Relaxed structures: amorphous SiO2/HfO2 with an oxide layer of 75% Sc and 25% Dy

Each slab has the added oxide between SiO2 below and HfO2 above. Learned potentials melted, quenched and relaxed it. DFT then relaxed only its middle, for up to 12 steps.

A slab (Dy2Hf24O108Sc6Si24), relaxed in r2SCAN:
164
Lattice="10.5 0 0 0 10.5 0 0 0 30" pbc="T T F"
O 4.485 0.013 5.312
O 4.401 7.62 5.375
O 4.502 2.638 5.859
Si 3.951 9.093 5.911
O 2.312 8.982 5.952
O 3.802 5.15 6.054
Si 5.057 1.201 6.309
O 6.688 1.162 6.474
O 2.048 3.235 6.686
Si 3.596 3.694 6.703
Si 4.222 6.594 6.655
O 0.42 6.954 7.089
Si 1.615 8.083 7.161
O 10.227 4.294 7.312
O 8.996 0.065 7.361
O 5.656 6.439 7.398
O 4.698 9.013 7.375
O 8.428 6.353 7.587
O 2.917 7.122 7.57
Si 7.608 0.792 7.79
O 4.47 0.941 7.826
Si 0.862 3.185 7.787
Si 9.959 5.845 7.828
O 0.477 1.61 7.97
O 0.916 9.347 7.962
Si 10.395 0.1 8.223
O 4.059 3.789 8.25
Si 6.963 6.134 8.29
Si 5.059 10.08 8.523
O 6.933 4.547 8.581
O 8.03 2.126 8.662
O 6.671 10.283 8.689
O 1.39 3.783 9.213
O 10.329 5.889 9.395
Si 7.388 3.316 9.496
O 6.86 7.039 9.623
O 9.87 0.02 9.732
Si 4.565 3.692 9.775
O 4.418 9.737 9.971
O 5.94 2.855 10.087
Si 0.933 5.024 10.194
O 4.721 5.261 10.203
O 8.484 3.66 10.602
O 2.195 5.947 10.551
O 8.912 8.242 10.636
O 3.588 3.016 10.914
Si 7.44 7.667 11.002
Si 9.786 9.561 11.033
Si 3.671 6.008 11.186
O 4.041 7.54 11.44
Si 4.709 9.023 11.422
O 0.239 4.592 11.595
O 6.327 8.814 11.551
O 0.773 9.478 11.611
O 10.365 2.038 11.79
Si 9.609 3.422 11.77
O 8.794 10.244 12.143
O 7.476 6.674 12.258
Dy 1.446 0.825 12.503
Si 3.773 3.415 12.511
O 3.72 5.084 12.546
O 4.042 9.956 12.61
O 8.676 3.643 13.091
O 5.053 2.767 13.23
O 2.404 3.004 13.262
Sc 7.053 2.382 13.426
Si 8.905 10.203 13.755
Sc 6.85 7.406 13.958
O 10.473 0.05 14.138
O 4.745 8.185 14.122
O 7.823 0.763 14.278
O 8.62 8.685 14.336
O 2.598 0.434 14.377
Si 3.923 9.797 14.36
O 5.508 5.848 14.588
Sc 1.927 4.344 14.697
O 2.651 6.329 14.794
Si 4.228 6.773 14.829
O 0.156 3.277 15.021
O 7.002 3.363 15.048
Sc 8.714 4.416 14.978
O 5.05 0.142 15.231
O 7.879 6.193 15.234
O 2.968 8.972 15.528
Hf 1.241 10.176 15.715
Dy 5.148 2.687 16.088
O 3.158 3.797 16.067
O 0.609 8.273 16.062
O 10.139 5.742 16.19
Hf 9.118 7.67 16.153
O 6.835 8.197 16.231
Si 10.332 2.645 16.469
O 4.354 6.924 16.471
O 10.351 1.068 16.623
Sc 6.238 6.14 16.763
Hf 2.397 7.396 16.793
O 8.892 3.348 16.929
Hf 6.1 9.962 16.908
O 6.692 1.359 17.266
O 0.717 3.397 17.582
O 5.958 4.184 17.569
O 9.073 9.204 17.553
O 1.667 10.248 17.738
O 3.668 2.01 17.842
O 1.971 5.689 17.797
O 8.544 6.695 17.925
O 4.424 9.833 18.016
Hf 2.643 3.686 18.147
Hf 9.765 5.05 18.103
Sc 10.297 0.007 18.59
Hf 7.701 2.535 18.573
O 3.161 7.759 18.618
O 5.855 6.596 18.755
O 6.605 9.373 18.794
Hf 3.106 0.481 19.05
O 8.089 4.462 19.186
Hf 8.129 8.203 19.278
O 9.373 1.751 19.451
Hf 4.932 8.37 19.634
O 3.812 4.584 19.69
Hf 5.969 4.842 19.74
O 0.349 5.272 19.734
Hf 2.257 6.405 19.803
O 1.702 2.952 19.895
O 6.323 2.749 19.977
O 9.348 9.54 20.055
O 1.331 0.356 20.302
O 1.062 7.755 20.353
O 3.929 1.718 20.612
O 3.802 9.731 20.615
O 9.087 7.025 20.809
O 6.639 7.968 20.779
O 3.735 7.065 21.12
Hf 0.218 1.883 21.186
Hf 3.001 3.491 21.449
O 6.335 5.478 21.632
Hf 5.693 1.7 21.704
Hf 10.34 5.505 21.718
Hf 10.302 8.814 21.704
O 6.46 10.322 21.837
O 1.915 5.192 21.982
Hf 2.819 0.101 22.217
O 10.009 3.526 22.263
Hf 7.681 7.144 22.298
O 9.967 0.357 22.36
O 2.067 2.029 22.389
O 4.701 3.653 22.491
O 1.533 9.156 22.52
O 7.489 2.232 22.555
O 0.447 7.067 22.768
Hf 2.538 7.225 22.772
O 8.623 8.823 22.916
O 4.535 0.843 23.041
O 8.745 5.566 23.005
Hf 8.257 0.482 23.475
Hf 5.342 5.366 23.514
O 3.655 8.957 23.473
Hf 5.575 9.408 23.454
O 6.14 7.436 23.624
Hf 8.381 3.609 23.689
O 3.588 6.097 24.016
O 6.727 4.367 24.488
O 8.979 1.953 24.594
O 6.815 10.29 24.645

A slab (Dy2Hf24O108Sc6Si24), relaxed in r2SCAN:
164
Lattice="10.5 0 0 0 10.5 0 0 0 29" pbc="T T F"
O 0.985 2.749 5.286
O 1.237 5.369 5.413
O 4.037 5.784 5.484
O 2.299 7.861 5.638
O 2.121 0.061 5.66
O 10.129 0.573 5.661
O 9.185 4.072 5.869
Si 1.067 1.28 5.995
O 7.373 2.01 6.048
Si 0.334 4.105 5.984
O 6.572 4.59 5.972
Si 2.515 6.272 5.961
O 6.233 7.219 6.032
O 8.583 8.67 5.966
Si 5.492 5.781 6.298
Si 7.741 3.559 6.5
Si 1.964 9.177 6.535
O 6.373 9.893 6.505
Si 9.562 9.841 6.574
Si 7.108 8.425 6.664
Si 7.122 0.737 7.063
O 0.416 9.106 7.085
O 8.574 0.166 7.59
O 1.441 1.63 7.564
O 0.587 4.054 7.584
O 2.531 6.176 7.579
O 5.068 5.57 7.858
O 2.905 9.26 7.861
O 3.155 3.699 8.129
O 7.752 3.458 8.155
O 7.347 8.009 8.224
O 6.284 1.317 8.32
Si 1.657 3.068 8.301
Si 3.575 5.255 8.413
Si 7.128 2.396 9.22
O 9.387 8.844 9.536
Si 2.938 9.491 9.503
Si 8.028 7.959 9.681
O 1.168 2.967 9.797
O 8.358 1.568 9.886
O 2.825 0.555 9.982
O 3.362 5.606 9.952
O 1.578 8.775 10.017
O 6.22 3.095 10.344
O 8.379 6.517 10.282
O 4.285 8.912 10.31
Si 0.098 9.006 10.611
O 6.985 8.733 10.753
O 10.416 0.098 11.082
Si 9.232 1.213 11.168
O 5.359 6.705 11.234
Si 0.803 3.306 11.316
Si 5.477 8.325 11.296
Si 4.071 5.747 11.38
Si 2.935 1.088 11.533
O 0.603 4.85 11.607
O 4.424 1.685 11.66
O 9.879 2.596 11.72
Si 5.393 2.97 11.751
Sc 9.554 6.125 11.788
O 10.316 7.989 11.802
O 4.489 4.306 11.927
O 1.889 2.3 12.057
O 8.306 0.838 12.428
O 3.043 6.468 12.413
O 2.601 10.414 12.567
O 5.634 8.657 12.92
O 6.329 2.799 13.018
O 8.417 4.704 13.111
Dy 7.866 9.471 13.42
O 8.591 7.225 13.588
Sc 8.065 2.542 13.717
Si 2.44 6.174 13.868
Dy 1.128 0.435 13.954
O 1.963 4.64 13.987
Si 8.036 5.796 14.216
O 1.199 7.12 14.288
O 9.903 9.475 14.382
O 10.276 2.91 14.619
O 6.525 5.936 14.747
O 2.278 2.226 14.848
Sc 5.541 7.614 14.782
O 7.499 0.744 14.904
Si 1.296 3.489 14.883
O 3.638 6.492 14.953
Hf 10.11 7.71 15.205
O 9.199 5.742 15.424
O 7.137 8.649 15.454
O 2.421 10.288 15.53
O 7.702 3.364 15.649
Sc 3.661 1.471 16.096
O 4.817 10.184 16.149
O 4.498 3.64 16.292
Hf 9.394 3.927 16.431
O 1.072 4.188 16.359
Hf 6.829 10.339 16.465
O 0.743 8.683 16.673
Hf 3.072 8.84 16.713
Hf 3.937 5.495 16.861
O 4.855 7.6 16.868
Sc 6.357 3.665 17.111
O 2.451 6.92 17.447
O 6.074 1.654 17.528
O 9.209 7.168 17.59
O 2.461 1.754 17.693
O 9.946 2.416 17.656
O 5.638 5.486 17.941
O 8.674 10.253 17.908
O 8.257 4.538 18.044
Hf 10.139 8.803 18.242
Sc 1.368 3.386 18.25
O 2.981 4.639 18.504
O 3.045 9.584 18.483
O 6.075 9.471 18.636
Hf 5.717 7.408 18.805
O 0.427 5.01 19.06
Hf 9.432 1.236 19.152
Hf 9.117 5.955 19.17
Hf 5.846 0.806 19.341
Hf 2.12 6.263 19.294
O 0.404 10.281 19.348
Hf 2.284 0.659 19.353
O 7.523 7.163 19.749
O 0.409 7.479 19.707
O 4.084 1.619 19.816
O 7.567 1.811 19.787
O 0.737 2.179 19.829
O 4.003 7.224 19.775
O 2.29 0.777 21.444
O 5.799 0.78 21.441
O 9.3 0.78 21.437
O 2.288 6.029 21.445
O 5.797 6.034 21.441
O 9.295 6.033 21.448
O 2.293 3.301 21.643
O 5.796 3.305 21.634
O 9.294 3.307 21.635
O 2.303 8.554 21.64
O 5.802 8.557 21.632
O 9.305 8.555 21.64
Hf 0.542 2.187 21.926
Hf 4.045 2.189 21.929
Hf 7.547 2.189 21.922
Hf 0.552 7.437 21.934
Hf 4.052 7.44 21.927
Hf 7.552 7.44 21.928
Hf 2.294 4.772 23.029
Hf 5.797 4.774 23.023
Hf 9.294 4.773 23.028
Hf 2.303 10.023 23.029
Hf 5.805 10.022 23.024
Hf 9.305 10.025 23.024
O 0.546 0.811 23.398
O 4.048 0.814 23.397
O 7.556 0.814 23.392
O 0.546 6.062 23.405
O 4.044 6.064 23.395
O 7.543 6.066 23.401
O 0.54 3.62 23.455
O 4.048 3.624 23.454
O 7.544 3.623 23.451
O 0.556 8.87 23.461
O 4.058 8.872 23.455
O 7.551 8.873 23.453

A slab (Dy2Hf24O108Sc6Si24), relaxed in r2SCAN:
164
Lattice="10.5 0 0 0 10.5 0 0 0 29" pbc="T T F"
O 5.09 1.649 5.322
O 2.459 2.173 5.338
O 3.092 10.142 5.305
O 7.808 2.2 5.587
O 2.63 7.328 5.612
Si 3.602 1.123 5.808
O 6.095 4.151 5.849
O 10.441 2.784 5.902
Si 6.279 2.517 6.039
O 2.141 4.635 5.995
O 9.418 0.23 6.066
O 0.182 6.115 6.058
Si 1.507 3.139 6.234
Si 3.26 8.761 6.155
Si 9.194 1.832 6.364
Si 1.749 6.162 6.388
O 4.846 8.746 6.379
O 8.343 5.433 6.495
O 9.32 8.074 6.622
Si 6.777 5.261 6.839
O 6.265 6.781 6.794
O 7.219 9.412 6.917
Si 9.443 6.507 6.994
Si 8.832 9.543 7.018
Si 6.088 8.315 7.285
O 3.617 1.126 7.438
O 6.202 2.205 7.638
O 2.619 8.9 7.633
O 1.699 2.822 7.829
O 8.988 1.961 7.988
O 1.749 6.509 7.995
O 6.53 4.688 8.339
Si 3.077 2.262 8.466
O 9.324 9.931 8.517
O 4.138 3.494 8.566
O 9.465 6.393 8.625
Si 5.746 3.326 8.716
Si 2.61 7.685 8.707
O 5.972 8.357 8.917
O 3.969 6.852 9.021
Si 9.196 0.904 9.246
O 2.622 1.7 9.874
Si 5.273 7.271 9.949
O 1.8 8.128 10.037
O 0.043 1.202 10.105
Sc 10.172 5.405 10.079
O 6.209 3.062 10.232
O 0.613 3.733 10.165
O 7.919 1.014 10.267
O 6.124 6.006 10.416
Si 1.195 2.272 10.544
Si 6.92 1.905 11.212
O 4.75 7.939 11.364
Si 1.281 7.993 11.561
O 0.766 6.377 11.67
O 8.913 5.539 11.818
O 5.644 1.194 11.872
Sc 6.758 4.869 11.855
O 0.036 9 11.873
O 1.906 2.334 11.996
O 7.774 2.958 12.137
Sc 3.993 2.085 12.604
O 2.409 8.364 12.616
Si 10.238 5.591 12.819
Si 4.749 7.202 12.828
O 5.197 3.842 12.88
O 3.71 5.947 13.021
O 6.251 6.553 13.032
O 10.394 0.986 13.136
Si 10.268 9.906 13.219
O 0.04 4.084 13.284
O 8.772 9.441 13.732
O 3.07 0.819 13.886
Sc 1.236 2.475 13.864
Si 4.176 4.629 13.926
Sc 8.662 2.914 14.014
O 10.117 6.682 13.981
O 3.027 3.485 14.065
O 4.474 8.182 14.13
O 7.575 1.27 14.311
Hf 2.836 9.449 14.256
Dy 7.931 7.125 14.356
O 0.762 9.343 14.432
O 8.04 4.734 14.748
Si 7.883 10.325 14.84
O 6.821 9.164 15.206
O 4.792 5.133 15.319
O 10.242 2.367 15.361
Sc 0.506 7.615 15.664
O 1.892 6.154 15.994
Dy 4.375 7.096 16.199
O 9.089 7.711 16.162
O 2.67 8.899 16.204
O 6.779 6.685 16.319
O 8.665 10.424 16.339
O 7.813 2.693 16.72
Hf 7.422 4.804 16.677
Hf 9.573 1.604 16.991
Hf 7.493 8.561 17.135
O 0.781 0.802 17.735
O 5.549 8.317 17.676
O 0.636 3.828 17.795
O 0.803 7.741 17.783
O 3.284 0.777 17.91
O 6.097 3.803 17.935
Hf 1.788 5.721 17.877
O 6.282 0.94 18.015
O 8.709 5.114 18.145
Hf 2.014 9.627 18.103
Si 7.012 2.372 18.306
O 3.157 4.218 18.255
O 3.427 6.811 18.296
Hf 2.127 2.402 18.502
O 8.623 2.381 18.919
O 8.426 8.412 18.858
Hf 4.792 0.578 19.394
Hf 9.873 3.996 19.403
O 3.466 9.351 19.44
Hf 4.79 4.073 19.491
Hf 4.828 7.802 19.475
Hf 10.13 7.791 19.465
O 0.535 5.852 19.725
O 3.642 2.339 19.829
O 0.798 9.313 19.822
O 6.167 2.479 19.898
O 5.647 5.905 19.892
O 0.81 2.583 19.961
O 5.939 9.451 20.012
O 4.784 0.668 21.583
O 10.034 0.673 21.572
O 4.779 4.163 21.585
O 10.029 4.169 21.572
O 4.781 7.659 21.585
O 10.032 7.671 21.573
O 2.063 0.668 21.767
O 7.312 0.666 21.777
O 2.059 4.172 21.77
O 7.306 4.163 21.785
O 2.061 7.671 21.769
O 7.309 7.665 21.78
Hf 0.946 2.419 22.051
Hf 6.195 2.413 22.072
Hf 0.945 5.92 22.053
Hf 6.195 5.915 22.072
Hf 0.946 9.42 22.053
Hf 6.198 9.415 22.067
Hf 3.529 0.666 23.164
Hf 8.787 0.667 23.162
Hf 3.528 4.168 23.166
Hf 8.787 4.165 23.164
Hf 3.528 7.667 23.166
Hf 8.785 7.666 23.163
O 4.825 2.414 23.544
O 10.082 2.42 23.529
O 4.826 5.912 23.544
O 10.081 5.918 23.53
O 4.824 9.416 23.535
O 10.08 9.422 23.528
O 2.382 2.419 23.58
O 7.639 2.413 23.597
O 2.382 5.921 23.585
O 7.641 5.918 23.593
O 2.382 9.418 23.588
O 7.639 9.418 23.594

A slab (Dy2Hf24O108Sc6Si24), relaxed in r2SCAN:
164
Lattice="10.5 0 0 0 10.5 0 0 0 29" pbc="T T F"
O 4.387 8.602 5.342
O 2.157 7.042 5.482
O 7.006 9.18 5.508
O 1.742 9.541 5.561
O 4.971 0.527 5.753
O 9.665 8.575 5.77
Si 2.89 8.423 5.918
Si 5.517 9.542 6.059
O 5.868 2.868 6.197
O 2.182 4.626 6.222
O 10.315 5.756 6.162
O 10.125 0.453 6.29
O 7.888 6.806 6.266
Si 8.16 8.385 6.341
O 8.047 4.34 6.367
Si 0.329 9.527 6.38
O 3.144 2.26 6.505
Si 1.388 6 6.46
Si 4.702 1.822 6.664
O 0.4 2.81 6.681
Si 8.85 5.644 6.831
Si 1.938 3.24 6.985
Si 7.188 3.207 7.089
O 8.286 2.009 7.244
Si 9.874 1.693 7.262
O 3.113 8.473 7.535
O 5.635 9.435 7.672
O 8.072 8.752 7.935
O 0.643 9.047 7.918
O 1.496 6.551 7.991
O 4.987 1.571 8.256
O 8.966 5.626 8.454
Si 1.843 8.073 8.459
O 1.97 3.516 8.57
O 6.578 3.609 8.558
O 10.328 1.296 8.747
Si 6.776 9.222 8.799
Si 5.449 2.734 9.32
O 4.258 3.739 9.618
O 6.192 8.005 9.68
O 7.096 10.406 9.802
Si 8.498 5.588 9.985
O 1.93 8.421 10.033
Si 2.736 3.399 10.066
Si 10.081 1.289 10.298
O 6.888 5.489 10.264
O 5.991 2.07 10.691
O 8.507 7.156 10.709
O 10.424 10.241 10.657
O 8.589 1.71 10.779
O 2.794 1.92 10.799
Si 6.797 7.04 10.796
O 0.386 2.519 10.898
Si 7.152 0.998 10.98
O 9.462 4.825 11.004
Si 1.115 9.284 11.157
O 2.545 4.45 11.303
O 2.027 10.237 12.102
O 6.082 7.28 12.167
O 0.519 8.186 12.198
Si 2.431 1.351 12.296
Sc 9.885 6.481 12.299
Sc 10.113 3.387 12.438
O 7.136 0.419 12.482
Si 2.453 5.022 12.858
O 0.815 5.24 12.867
O 3.451 6.291 13.119
O 3.724 1.276 13.232
O 1.197 2.046 13.182
O 8.356 5.853 13.359
O 9.53 10.319 13.515
O 8.642 2.341 13.592
Si 8.222 0.731 13.692
Hf 5.142 7.189 13.876
Sc 0.359 9.079 14.026
O 2.713 4.017 14.136
Si 8.365 6.76 14.695
O 9.906 7.396 14.689
O 7.149 7.829 14.697
O 4.788 8.956 14.678
Sc 3.732 0.236 14.848
O 10.259 4.175 15.047
O 7.55 0.473 15.133
Sc 1.188 2.687 15.141
O 2.031 9.343 15.105
O 5.381 5.841 15.333
Dy 8.428 3.157 15.684
O 2.199 6.347 15.905
O 2.526 1.481 15.976
Dy 3.638 4.648 16.047
O 8.347 5.759 16.001
Sc 6.401 9.508 16.008
O 10.058 1.58 16.062
O 5.182 0.785 16.153
Hf 0.28 5.579 16.434
Hf 2.422 8.185 16.639
O 1.568 3.991 16.928
O 6.751 3.773 17.115
Hf 6.523 6.006 17.186
O 7.199 7.973 17.319
O 4.267 8.451 17.325
O 0.659 7.593 17.544
Si 9.736 1.209 17.627
O 4.101 2.969 17.631
Hf 5.881 1.726 17.781
O 8.309 2.046 17.796
O 4.678 5.566 17.934
Hf 2.615 1.44 17.957
O 9.831 4.76 18.01
O 2.04 9.946 17.985
O 6.744 10.41 18.1
O 9.604 10.191 18.246
O 0.589 1.82 18.353
O 4.306 0.635 18.807
O 7.332 5.701 18.946
Hf 7.67 8.9 19.007
Hf 0.762 3.836 19.149
Hf 7.836 3.849 19.124
Hf 0.607 8.861 19.104
Hf 4.183 9.166 19.187
Hf 3.972 4.282 19.287
O 2.261 5.188 19.312
O 6.023 2.9 19.608
O 2.536 2.687 19.672
O 9.399 8.022 19.714
O 2.484 8.164 19.721
O 5.897 8.229 19.724
O 9.499 3.028 19.862
O 0.708 4.024 21.356
O 4.208 4.024 21.358
O 7.71 4.021 21.357
O 0.716 9.275 21.352
O 4.215 9.27 21.353
O 7.71 9.273 21.355
O 4.211 1.496 21.544
O 7.707 1.495 21.548
O 7.713 6.743 21.545
O 0.709 1.498 21.55
O 0.705 6.747 21.551
O 4.209 6.745 21.554
Hf 2.46 2.613 21.836
Hf 5.958 2.615 21.838
Hf 9.457 2.613 21.839
Hf 2.458 7.861 21.836
Hf 5.962 7.861 21.837
Hf 9.459 7.863 21.836
Hf 0.711 0.026 22.937
Hf 4.212 0.025 22.935
Hf 7.708 0.028 22.939
Hf 0.704 5.276 22.942
Hf 4.206 5.275 22.943
Hf 7.709 5.277 22.94
O 2.456 3.979 23.312
O 5.956 3.983 23.313
O 9.457 3.983 23.312
O 2.463 9.23 23.307
O 5.963 9.232 23.31
O 9.463 9.236 23.304
O 2.463 1.171 23.36
O 5.957 1.176 23.366
O 9.457 1.176 23.366
O 2.453 6.422 23.366
O 5.962 6.424 23.364
O 9.455 6.427 23.371

A slab (Dy2Hf24O108Sc6Si24), relaxed in r2SCAN:
164
Lattice="10.5 0 0 0 10.5 0 0 0 29" pbc="T T F"
O 2.104 0.169 5.437
O 1.002 2.716 5.374
O 2.278 7.878 5.396
O 9.487 4.816 5.492
O 1.642 5.239 5.503
O 3.65 2.209 5.639
O 10.461 9.365 5.699
Si 0.465 4.179 5.917
Si 2.14 1.703 5.989
Si 1.547 9.244 5.978
O 7.857 9.764 6.045
O 6.905 5.936 6.14
O 4.192 6.049 6.081
Si 2.596 6.413 6.101
O 9.032 7.354 6.082
O 5.622 3.816 6.238
O 6.033 1.217 6.411
Si 8.516 5.862 6.353
Si 9.152 8.893 6.511
Si 4.952 2.414 6.587
Si 5.515 5.344 6.754
Si 6.982 0.121 7.113
O 0.287 3.91 7.507
O 2.01 1.713 7.625
O 1.738 9.137 7.581
O 2.138 6.531 7.656
O 8.753 5.523 7.917
O 6.092 9.52 7.943
O 8.085 0.843 8.097
O 4.447 2.524 8.138
O 9.304 9.105 8.146
O 5.449 5.414 8.39
O 3.814 0.083 8.505
Si 2.284 7.912 8.478
Si 9.769 4.477 8.607
Si 3.244 1.565 8.667
O 3.886 8.082 8.727
Si 4.805 9.402 8.914
Si 8.865 10.326 9.111
O 8.704 3.473 9.366
O 0.114 5.035 9.876
O 1.514 8.018 9.85
O 9.958 0.635 9.958
Si 5.603 5.53 9.971
O 2.888 1.813 10.18
O 7.941 9.517 10.248
O 6.502 6.829 10.281
O 5.279 9.666 10.436
O 6.386 4.21 10.527
Si 7.965 3.965 10.734
O 4.152 5.586 10.663
Sc 8.035 7.377 11.239
Si 6.643 9.851 11.244
O 8.618 5.382 11.29
O 1.654 6.038 11.396
Si 1.182 7.968 11.433
Si 0.033 0.461 11.482
Si 10.468 5.503 11.493
O 10.16 7.208 11.597
O 0.594 9.503 11.649
Si 2.569 2.114 11.735
Si 3.03 5.246 11.763
O 6.79 0.806 11.88
O 0.997 1.677 11.89
O 8.24 2.902 11.888
O 2.713 3.701 11.873
O 6.822 8.669 12.332
O 2.383 8.091 12.527
O 9.339 0.624 12.606
Si 7.977 1.559 12.708
O 3.469 1.349 12.794
O 0.059 4.787 12.926
O 3.488 5.79 13.223
Si 2.862 7.181 13.799
Sc 5.718 8.87 14.166
O 7.854 1.779 14.269
O 5.409 0.275 14.449
O 3.955 8.03 14.61
O 1.629 10.424 14.713
Hf 3.221 1.251 14.802
Dy 10.412 1.32 14.862
O 1.837 2.652 14.919
O 1.663 6.978 14.861
O 7.202 8.143 15.022
Dy 0.582 4.782 15.101
Sc 6.359 1.435 15.611
O 9.859 3.148 15.845
Sc 8.922 8.23 15.759
O 4.696 2.534 15.936
Sc 2.162 8.869 15.919
O 9.646 6.366 16.011
O 9.452 10.198 16.014
O 3.591 10.266 16.238
O 6.217 0.617 17.448
O 0.762 8.665 17.491
O 0.668 4.836 17.608
O 3.289 4.891 17.578
O 3.24 8.108 17.595
O 0.795 1.211 17.707
O 5.802 4.93 17.704
Sc 10.049 2.992 17.808
Hf 4.464 3.254 17.85
O 5.766 8.186 17.796
O 8.7 8.214 17.754
Hf 9.648 6.232 18.03
Hf 4.47 9.912 17.982
Hf 4.457 6.54 18.129
Hf 9.802 10.195 18.064
O 3.792 1.368 18.218
O 8.693 1.555 18.226
O 8.644 4.442 18.247
Hf 7.056 1.067 19.233
Hf 1.894 4.808 19.236
Hf 1.829 8.29 19.221
Hf 7.176 8.267 19.245
Hf 2.056 1.342 19.298
Hf 7.021 4.865 19.281
O 3.009 9.919 19.437
O 6.027 2.958 19.474
O 3.106 3.22 19.477
O 8.192 6.529 19.499
O 8.286 9.952 19.489
O 3.026 6.542 19.559
O 0.465 6.575 19.618
O 0.575 3.054 19.706
O 0.508 9.988 19.746
O 5.748 9.989 19.744
O 5.701 6.499 19.758
O 1.656 1.269 21.383
O 6.903 1.265 21.371
O 1.659 4.767 21.39
O 6.906 4.772 21.374
O 1.656 8.262 21.383
O 6.904 8.264 21.378
O 4.376 1.258 21.571
O 9.632 1.268 21.573
O 4.381 4.761 21.58
O 9.633 4.764 21.577
O 4.38 8.258 21.578
O 9.631 8.265 21.571
Hf 0.249 3.016 21.872
Hf 5.492 3.01 21.855
Hf 0.25 6.515 21.868
Hf 5.498 6.511 21.865
Hf 0.247 10.015 21.863
Hf 5.494 10.01 21.86
Hf 2.912 1.257 22.968
Hf 8.159 1.264 22.957
Hf 2.915 4.758 22.973
Hf 8.159 4.764 22.96
Hf 2.912 8.256 22.968
Hf 8.162 8.265 22.96
O 1.62 3.009 23.346
O 6.867 3.017 23.323
O 1.62 6.516 23.345
O 6.869 6.516 23.339
O 1.62 10.014 23.334
O 6.868 10.02 23.329
O 4.064 3.004 23.39
O 9.307 3.013 23.392
O 4.064 6.506 23.395
O 9.309 6.516 23.386
O 4.063 10.007 23.393
O 9.309 10.015 23.386

A slab (Dy2Hf24O108Sc6Si24), relaxed in r2SCAN:
164
Lattice="10.5 0 0 0 10.5 0 0 0 29" pbc="T T F"
O 3.56 4.599 5.223
O 1.228 3.155 5.426
O 5.62 2.829 5.549
O 6.222 5.467 5.477
O 1.014 5.761 5.575
O 0.452 0.403 5.82
O 6.392 0.08 5.934
Si 5.069 4.354 5.869
Si 2.032 4.522 5.874
O 8.871 6.285 5.89
O 6.923 8.059 5.998
O 0.21 8.219 6.08
Si 7.275 6.494 6.232
Si 0.953 1.858 6.386
Si 10.4 6.647 6.377
Si 6.131 1.59 6.501
Si 7.186 9.444 6.813
Si 10.399 9.663 6.753
O 8.786 9.761 6.923
O 2.431 1.623 6.996
O 7.603 1.926 7.06
O 10.278 2.245 7.441
O 4.848 4.446 7.476
O 2.263 4.556 7.486
O 5.017 1.381 7.654
O 8.531 4.134 7.816
O 7.056 6.276 7.823
Si 8.781 2.547 7.948
O 0.083 6.417 7.987
Si 3.51 1.493 8.188
O 0.661 9.747 8.198
O 6.623 9.384 8.348
Si 3.548 4.322 8.445
Si 7.683 5.137 8.754
O 3.064 0.186 8.997
O 8.688 8.093 8.973
O 3.448 2.837 9.093
Si 9.764 6.908 9.35
Si 1.53 10.408 9.41
O 8.715 1.925 9.46
Si 7.452 8.851 9.629
O 0.771 1.297 9.73
O 6.523 4.525 9.661
O 3.926 5.264 9.691
O 8.803 5.699 9.791
Si 9.812 1.225 10.443
Si 5.216 4.747 10.592
O 10.489 7.52 10.644
O 9.454 10.099 10.614
O 1.511 9.52 10.753
O 6.805 8.753 11.019
O 4.962 3.37 11.335
Si 0.07 9.009 11.35
O 5.413 5.947 11.677
O 9.953 1.936 11.861
O 2.108 2.336 12.205
Sc 3.953 2.575 12.73
Si 0.654 2.34 12.91
O 10.412 9.072 12.914
Si 4.972 5.737 13.22
O 3.587 4.766 13.292
Dy 6.15 8.883 13.329
O 7.866 10.381 13.418
O 0.263 3.828 13.481
O 5.601 1.395 13.562
O 6.047 4.744 13.954
O 4.8 7.123 13.97
Si 7.175 1.202 14.08
O 0.662 1.255 14.121
O 8.243 2.384 14.202
Sc 9.745 10.212 14.441
O 3.121 2.744 14.84
Si 3.066 4.374 14.817
O 7.239 7.816 14.755
Si 0.109 4.665 14.865
O 9.698 5.973 14.936
O 1.689 5.064 15.213
O 5.111 9.463 15.181
Si 5.879 4.622 15.567
O 7.046 0.77 15.69
Dy 4.799 1.107 15.76
O 4.229 4.871 15.819
Hf 8.557 7.229 16.042
Sc 1.343 1.795 16.146
O 10.162 3.688 16.1
O 9.679 8.898 16.102
Sc 8.369 2.291 16.223
O 6.349 3.225 16.159
Sc 5.455 7.778 16.193
O 2.831 0.434 16.342
O 9.991 0.914 16.252
O 6.598 5.822 16.365
O 7.325 8.267 17.488
O 1.581 3.449 17.819
O 8.736 6.073 17.829
O 4.43 6.441 17.877
O 1.354 8.888 17.94
O 4.75 8.954 17.897
Hf 10.134 10.08 17.89
O 4.998 0.956 18.003
O 8.412 3.415 17.988
O 8.234 0.611 18.104
O 1.21 0.9 18.084
O 1.301 6.012 18.093
O 4.831 3.787 18.213
Hf 10.218 4.64 18.214
Hf 2.981 10.076 18.244
Sc 6.684 4.59 18.322
Hf 3.126 4.856 18.397
Hf 6.51 10.002 18.419
O 9.775 8.533 19.266
Hf 8.203 7.282 19.488
Hf 1.187 7.468 19.473
Hf 4.714 7.486 19.543
Hf 8.383 2.051 19.602
Hf 1.386 2.202 19.615
Hf 4.872 2.277 19.595
O 10.176 3.32 19.727
O 2.998 8.553 19.747
O 6.674 3.225 19.824
O 6.564 5.99 19.837
O 3.086 0.787 19.917
O 3.063 3.356 19.89
O 6.541 8.585 19.86
O 6.561 0.749 20.048
O 10.063 0.752 19.985
O 3.088 6.029 20.033
O 10.021 6.029 19.995
O 1.304 1.897 21.663
O 4.807 1.9 21.66
O 8.298 1.903 21.664
O 1.32 7.146 21.656
O 4.813 7.149 21.656
O 8.306 7.151 21.663
O 1.312 4.619 21.856
O 4.812 4.621 21.858
O 8.312 4.625 21.866
O 1.309 9.871 21.852
O 4.813 9.874 21.851
O 8.311 9.873 21.854
Hf 3.061 0.488 22.141
Hf 6.56 0.492 22.143
Hf 10.06 0.487 22.145
Hf 3.064 5.737 22.142
Hf 6.561 5.74 22.148
Hf 10.065 5.734 22.146
Hf 1.31 3.15 23.248
Hf 4.809 3.151 23.248
Hf 1.315 8.399 23.241
Hf 4.813 8.402 23.24
Hf 8.312 8.403 23.246
Hf 8.308 3.151 23.253
O 3.059 1.857 23.615
O 6.553 1.858 23.621
O 10.054 1.855 23.619
O 3.068 7.107 23.614
O 6.558 7.11 23.62
O 10.069 7.105 23.613
O 3.058 4.3 23.674
O 6.559 4.301 23.678
O 10.064 4.297 23.678
O 3.062 9.55 23.666
O 10.062 9.546 23.671
O 6.564 9.552 23.668
